Relaxed structures from a DFT study of SiH3(NMe2) adsorbed on bare Rh(111)

They can include metastable forms and reference structures, such as a clean host or a free molecule. Learned potentials proposed many of the starting structures, and made any amorphous part.

A slab (C2H9NRh64Si), relaxed in r2SCAN+rVV10 with the first 32 atoms held:
77
Lattice="10.7142 0 0 -5.3571 9.2788 0 0 0 27" pbc="T T F"
Rh 0 1.546 5
Rh 2.679 1.546 5
Rh 5.357 1.546 5
Rh 8.036 1.546 5
Rh -1.339 3.866 5
Rh 1.339 3.866 5
Rh 4.018 3.866 5
Rh 6.696 3.866 5
Rh -2.679 6.186 5
Rh 0 6.186 5
Rh 2.679 6.186 5
Rh 5.357 6.186 5
Rh -4.018 8.506 5
Rh -1.339 8.506 5
Rh 1.339 8.506 5
Rh 4.018 8.506 5
Rh 1.339 0.773 7.187
Rh 4.018 0.773 7.187
Rh 6.696 0.773 7.187
Rh 9.375 0.773 7.187
Rh 0 3.093 7.187
Rh 2.679 3.093 7.187
Rh 5.357 3.093 7.187
Rh 8.036 3.093 7.187
Rh -1.339 5.413 7.187
Rh 1.339 5.413 7.187
Rh 4.018 5.413 7.187
Rh 6.696 5.413 7.187
Rh -2.679 7.732 7.187
Rh 0 7.732 7.187
Rh 2.679 7.732 7.187
Rh 5.357 7.732 7.187
Rh 2.67 0.003 9.332
Rh 8.034 0.003 9.335
Rh 1.336 2.318 9.333
Rh 4.02 2.308 9.337
Rh 6.687 2.308 9.336
Rh 9.369 2.317 9.336
Rh -2.679 4.648 9.329
Rh 2.671 4.648 9.331
Rh 5.351 4.64 9.331
Rh -4.012 6.962 9.331
Rh 4.004 6.962 9.33
Rh 5.354 9.277 9.336
Rh -0.006 4.66 9.36
Rh -1.334 6.969 9.356
Rh 1.325 6.967 9.355
Rh -0.004 9.264 9.353
Rh -0.012 1.564 11.481
Rh 2.656 1.578 11.517
Rh 5.345 1.586 11.497
Rh 8.028 1.576 11.519
Rh -1.356 3.859 11.477
Rh 1.341 3.853 11.48
Rh 4.014 3.867 11.481
Rh 6.69 3.864 11.48
Rh -2.716 6.167 11.479
Rh 2.697 6.164 11.482
Rh 5.348 6.186 11.481
Rh -4.057 8.503 11.517
Rh 4.042 8.494 11.521
Rh -0.004 6.131 11.623
Rh -1.372 8.513 11.614
Rh 1.352 8.508 11.602
H -2.665 9.249 12.539
H 2.683 9.247 12.523
Si -0.006 8.114 13.382
N -0.01 6.332 13.767
H -2.112 6.233 13.976
H 2.092 6.231 13.985
H -1.251 4.719 14.33
H 1.23 4.717 14.33
C -1.212 5.808 14.432
C 1.19 5.806 14.436
H 0.002 8.789 14.718
H -1.196 6.071 15.498
H 1.168 6.065 15.502

A slab (C2H9NRh64Si), relaxed in r2SCAN+rVV10 with the first 32 atoms held:
77
Lattice="10.7142 0 0 -5.3571 9.2788 0 0 0 27" pbc="T T F"
Rh 0 1.546 5
Rh 2.679 1.546 5
Rh 5.357 1.546 5
Rh 8.036 1.546 5
Rh -1.339 3.866 5
Rh 1.339 3.866 5
Rh 4.018 3.866 5
Rh 6.696 3.866 5
Rh -2.679 6.186 5
Rh 0 6.186 5
Rh 2.679 6.186 5
Rh 5.357 6.186 5
Rh -4.018 8.506 5
Rh -1.339 8.506 5
Rh 1.339 8.506 5
Rh 4.018 8.506 5
Rh 1.339 0.773 7.187
Rh 4.018 0.773 7.187
Rh 6.696 0.773 7.187
Rh 9.375 0.773 7.187
Rh 0 3.093 7.187
Rh 2.679 3.093 7.187
Rh 5.357 3.093 7.187
Rh 8.036 3.093 7.187
Rh -1.339 5.413 7.187
Rh 1.339 5.413 7.187
Rh 4.018 5.413 7.187
Rh 6.696 5.413 7.187
Rh -2.679 7.732 7.187
Rh 0 7.732 7.187
Rh 2.679 7.732 7.187
Rh 5.357 7.732 7.187
Rh 1.336 2.333 9.337
Rh 4.019 2.325 9.334
Rh 6.692 2.318 9.341
Rh 9.366 2.324 9.332
Rh -2.68 4.643 9.341
Rh 0.005 4.647 9.342
Rh 2.67 4.647 9.34
Rh 5.352 4.642 9.337
Rh -1.333 6.963 9.34
Rh 4.004 6.962 9.343
Rh 6.692 6.956 9.334
Rh -2.671 9.274 9.336
Rh -0.002 9.273 9.34
Rh 2.673 9.27 9.345
Rh 5.343 9.274 9.337
Rh 1.335 6.962 9.365
Rh -0.004 1.548 11.479
Rh 2.662 1.55 11.483
Rh 5.314 1.578 11.517
Rh 8.057 1.573 11.512
Rh -1.349 3.835 11.513
Rh 1.332 3.833 11.494
Rh 4.018 3.838 11.515
Rh 6.689 3.871 11.492
Rh -2.725 6.207 11.515
Rh 5.383 6.199 11.513
Rh -4.029 8.518 11.483
Rh -1.389 8.534 11.496
Rh 4.042 8.527 11.494
Rh -0.05 6.17 11.576
Rh 2.71 6.163 11.595
Rh 1.323 8.56 11.587
H 6.684 0.802 12.526
H -1.378 5.405 12.519
H 4.013 5.418 12.54
Si 1.348 6.976 13.211
N 1.326 6.976 14.896
H 2.456 5.215 15.031
H 0.175 8.726 14.991
C 1.952 5.929 15.685
C 0.616 7.986 15.662
H 1.204 5.391 16.277
H -0.186 7.531 16.253
H 1.301 8.503 16.343
H 2.695 6.355 16.368

A slab (C2H9NRh64Si), relaxed in r2SCAN+rVV10 with the first 32 atoms held:
77
Lattice="10.7142 0 0 -5.3571 9.2788 0 0 0 27" pbc="T T F"
Rh 0 1.546 5
Rh 2.679 1.546 5
Rh 5.357 1.546 5
Rh 8.036 1.546 5
Rh -1.339 3.866 5
Rh 1.339 3.866 5
Rh 4.018 3.866 5
Rh 6.696 3.866 5
Rh -2.679 6.186 5
Rh 0 6.186 5
Rh 2.679 6.186 5
Rh 5.357 6.186 5
Rh -4.018 8.506 5
Rh -1.339 8.506 5
Rh 1.339 8.506 5
Rh 4.018 8.506 5
Rh 1.339 0.773 7.187
Rh 4.018 0.773 7.187
Rh 6.696 0.773 7.187
Rh 9.375 0.773 7.187
Rh 0 3.093 7.187
Rh 2.679 3.093 7.187
Rh 5.357 3.093 7.187
Rh 8.036 3.093 7.187
Rh -1.339 5.413 7.187
Rh 1.339 5.413 7.187
Rh 4.018 5.413 7.187
Rh 6.696 5.413 7.187
Rh -2.679 7.732 7.187
Rh 0 7.732 7.187
Rh 2.679 7.732 7.187
Rh 5.357 7.732 7.187
Rh 5.353 0.007 9.331
Rh 8.035 0.003 9.342
Rh 1.339 2.322 9.327
Rh 6.687 2.331 9.341
Rh 9.364 2.324 9.333
Rh -0.008 4.638 9.334
Rh -1.354 6.953 9.331
Rh 1.346 6.952 9.333
Rh 4.02 6.95 9.332
Rh 6.692 6.955 9.341
Rh -2.683 9.278 9.33
Rh 5.353 9.275 9.331
Rh 4.021 2.337 9.351
Rh 2.695 4.634 9.35
Rh 5.354 4.649 9.373
Rh 8.014 4.639 9.35
Rh -0.003 1.55 11.482
Rh 2.661 1.535 11.476
Rh 5.353 1.508 11.471
Rh 8.045 1.519 11.494
Rh -1.319 3.871 11.49
Rh 1.315 3.867 11.478
Rh -2.639 6.185 11.519
Rh -0.008 6.194 11.484
Rh 2.655 6.206 11.481
Rh -1.33 8.506 11.48
Rh 1.33 8.5 11.486
Rh 4.002 8.516 11.486
Rh -4.023 8.557 11.517
Rh 3.955 3.834 11.61
Rh 5.324 6.225 11.614
Rh 6.749 3.805 11.657
H -4.032 7.037 12.477
H 6.982 3.428 13.197
Si 5.604 4.809 13.372
N 4.108 3.863 13.765
H 5.064 1.981 13.937
H 2.97 5.629 14.02
H 3.331 1.982 14.319
H 2.088 4.119 14.325
C 4.261 2.553 14.412
C 3.05 4.626 14.448
H 6.133 5.243 14.699
H 4.499 2.686 15.475
H 3.282 4.71 15.517

A slab (C2H9NRh64Si), relaxed in r2SCAN+rVV10 with the first 32 atoms held:
77
Lattice="10.7142 0 0 -5.3571 9.2788 0 0 0 27" pbc="T T F"
Rh 0 1.546 5
Rh 2.679 1.546 5
Rh 5.357 1.546 5
Rh 8.036 1.546 5
Rh -1.339 3.866 5
Rh 1.339 3.866 5
Rh 4.018 3.866 5
Rh 6.696 3.866 5
Rh -2.679 6.186 5
Rh 0 6.186 5
Rh 2.679 6.186 5
Rh 5.357 6.186 5
Rh -4.018 8.506 5
Rh -1.339 8.506 5
Rh 1.339 8.506 5
Rh 4.018 8.506 5
Rh 1.339 0.773 7.187
Rh 4.018 0.773 7.187
Rh 6.696 0.773 7.187
Rh 9.375 0.773 7.187
Rh 0 3.093 7.187
Rh 2.679 3.093 7.187
Rh 5.357 3.093 7.187
Rh 8.036 3.093 7.187
Rh -1.339 5.413 7.187
Rh 1.339 5.413 7.187
Rh 4.018 5.413 7.187
Rh 6.696 5.413 7.187
Rh -2.679 7.732 7.187
Rh 0 7.732 7.187
Rh 2.679 7.732 7.187
Rh 5.357 7.732 7.187
Rh 2.67 0.001 9.33
Rh 5.353 0.012 9.333
Rh 8.036 0.005 9.338
Rh 1.336 2.322 9.33
Rh 6.689 2.329 9.338
Rh 9.366 2.324 9.337
Rh -0.006 4.638 9.332
Rh 8.024 4.644 9.339
Rh -1.355 6.954 9.335
Rh 1.346 6.954 9.332
Rh 4.016 6.955 9.337
Rh 6.692 6.953 9.341
Rh 5.351 9.275 9.341
Rh 4.021 2.339 9.356
Rh 2.695 4.637 9.355
Rh 5.361 4.647 9.37
Rh 2.662 1.539 11.476
Rh 5.343 1.519 11.482
Rh 8.035 1.519 11.513
Rh 0.005 1.558 11.489
Rh -1.313 3.88 11.514
Rh 1.312 3.867 11.477
Rh -2.662 6.204 11.495
Rh -0.015 6.194 11.482
Rh 2.633 6.204 11.484
Rh -3.999 8.531 11.516
Rh -1.347 8.504 11.481
Rh 1.318 8.505 11.482
Rh 3.977 8.535 11.516
Rh 3.963 3.844 11.619
Rh 6.706 3.847 11.608
Rh 5.335 6.219 11.597
H 8.013 3.088 12.535
H 5.324 7.745 12.526
Si 5.664 4.834 13.368
N 4.121 3.952 13.766
H 5.079 2.08 13.988
H 2.994 5.731 13.97
H 3.339 2.078 14.346
H 2.103 4.234 14.322
C 4.264 2.653 14.441
C 3.069 4.738 14.427
H 6.252 5.173 14.703
H 4.488 2.808 15.504
H 3.303 4.854 15.493

A slab (C2H9NRh64Si), relaxed in rev-vdW-DF2 with the first 32 atoms held:
77
Lattice="10.7806 0 0 -5.3903 9.3363 0 0 0 27.1674" pbc="T T F"
Rh 0 1.556 5.031
Rh 2.696 1.556 5.031
Rh 5.39 1.556 5.031
Rh 8.086 1.556 5.031
Rh -1.347 3.89 5.031
Rh 1.347 3.89 5.031
Rh 4.043 3.89 5.031
Rh 6.737 3.89 5.031
Rh -2.696 6.224 5.031
Rh 0 6.224 5.031
Rh 2.696 6.224 5.031
Rh 5.39 6.224 5.031
Rh -4.043 8.559 5.031
Rh -1.347 8.559 5.031
Rh 1.347 8.559 5.031
Rh 4.043 8.559 5.031
Rh 1.347 0.778 7.232
Rh 4.043 0.778 7.232
Rh 6.737 0.778 7.232
Rh 9.433 0.778 7.232
Rh 0 3.112 7.232
Rh 2.696 3.112 7.232
Rh 5.39 3.112 7.232
Rh 8.086 3.112 7.232
Rh -1.347 5.447 7.232
Rh 1.347 5.447 7.232
Rh 4.043 5.447 7.232
Rh 6.738 5.447 7.232
Rh -2.696 7.78 7.232
Rh 0 7.78 7.232
Rh 2.696 7.78 7.232
Rh 5.39 7.78 7.232
Rh 1.343 2.346 9.396
Rh 4.042 2.339 9.394
Rh 6.733 2.334 9.401
Rh 9.424 2.339 9.393
Rh -2.698 4.672 9.401
Rh 0.004 4.676 9.403
Rh 2.686 4.675 9.4
Rh 5.384 4.671 9.397
Rh -1.344 7.007 9.401
Rh 1.343 7.005 9.422
Rh 4.029 7.005 9.404
Rh 6.733 7 9.394
Rh -2.691 9.334 9.395
Rh -0.004 9.332 9.4
Rh 2.689 9.329 9.405
Rh 5.376 9.334 9.396
Rh -0.005 1.558 11.552
Rh 2.679 1.56 11.556
Rh 5.348 1.587 11.588
Rh 8.107 1.582 11.584
Rh -1.357 3.86 11.585
Rh 1.341 3.857 11.567
Rh 4.043 3.862 11.586
Rh 6.73 3.895 11.565
Rh -2.741 6.246 11.587
Rh -0.05 6.209 11.643
Rh 5.416 6.237 11.585
Rh -4.054 8.57 11.556
Rh -1.397 8.587 11.569
Rh 4.067 8.58 11.567
Rh 2.728 6.201 11.661
Rh 1.332 8.613 11.652
H 6.726 0.81 12.604
H -1.388 5.437 12.598
H 4.039 5.45 12.619
Si 1.359 7.019 13.292
N 1.339 7.023 14.99
H 2.579 5.326 15.128
H 0.083 8.714 15.068
C 0.576 8.005 15.749
C 2.037 6.021 15.784
H 1.322 5.441 16.394
H -0.2 7.51 16.359
H 1.239 8.576 16.422
H 2.765 6.501 16.46

A slab (C2H9NRh64Si), relaxed in vdW-DF2 with the first 32 atoms held:
77
Lattice="11.1738 0 0 -5.5869 9.6768 0 0 0 28.1583" pbc="T T F"
Rh 0 1.612 5.215
Rh 2.794 1.612 5.215
Rh 5.587 1.612 5.215
Rh 8.381 1.612 5.215
Rh -1.396 4.032 5.215
Rh 1.396 4.032 5.215
Rh 4.19 4.032 5.215
Rh 6.983 4.032 5.215
Rh -2.794 6.451 5.215
Rh 0 6.451 5.215
Rh 2.794 6.451 5.215
Rh 5.587 6.451 5.215
Rh -4.19 8.871 5.215
Rh -1.396 8.871 5.215
Rh 1.396 8.871 5.215
Rh 4.19 8.871 5.215
Rh 1.396 0.806 7.495
Rh 4.19 0.806 7.495
Rh 6.983 0.806 7.495
Rh 9.777 0.806 7.495
Rh 0 3.226 7.495
Rh 2.794 3.226 7.495
Rh 5.587 3.226 7.495
Rh 8.381 3.226 7.495
Rh -1.396 5.645 7.495
Rh 1.396 5.645 7.495
Rh 4.19 5.645 7.495
Rh 6.983 5.645 7.495
Rh -2.794 8.064 7.495
Rh 0 8.064 7.495
Rh 2.794 8.064 7.495
Rh 5.587 8.064 7.495
Rh 1.391 2.433 9.732
Rh 4.19 2.425 9.734
Rh 6.978 2.418 9.74
Rh 9.766 2.425 9.732
Rh -2.795 4.844 9.741
Rh 0.004 4.849 9.742
Rh 2.782 4.85 9.74
Rh 5.579 4.843 9.735
Rh -1.391 7.262 9.741
Rh 4.173 7.261 9.744
Rh 6.978 7.255 9.734
Rh -2.788 9.674 9.731
Rh -0.002 9.671 9.74
Rh 2.785 9.667 9.745
Rh 5.571 9.674 9.733
Rh 1.392 7.261 9.771
Rh -0.006 1.616 11.971
Rh 2.776 1.616 11.974
Rh 5.534 1.647 12.018
Rh 8.41 1.641 12.01
Rh -1.403 3.994 12.011
Rh 1.389 3.991 11.98
Rh 4.191 3.996 12.012
Rh 6.975 4.038 11.981
Rh -2.846 6.48 12.017
Rh 5.619 6.468 12.011
Rh -4.202 8.883 11.974
Rh -1.454 8.904 11.983
Rh 4.221 8.897 11.981
Rh -0.049 6.438 12.089
Rh 2.827 6.427 12.116
Rh 1.379 8.926 12.103
H 6.966 0.858 12.995
H -1.458 5.628 12.985
H 4.193 5.643 13.016
Si 1.41 7.276 13.743
N 1.387 7.271 15.454
H 2.658 5.587 15.615
H 0.098 8.947 15.575
C 0.589 8.235 16.239
C 2.098 6.262 16.262
H -0.179 7.714 16.821
H 1.387 5.671 16.851
H 2.8 6.748 16.948
H 1.234 8.79 16.929
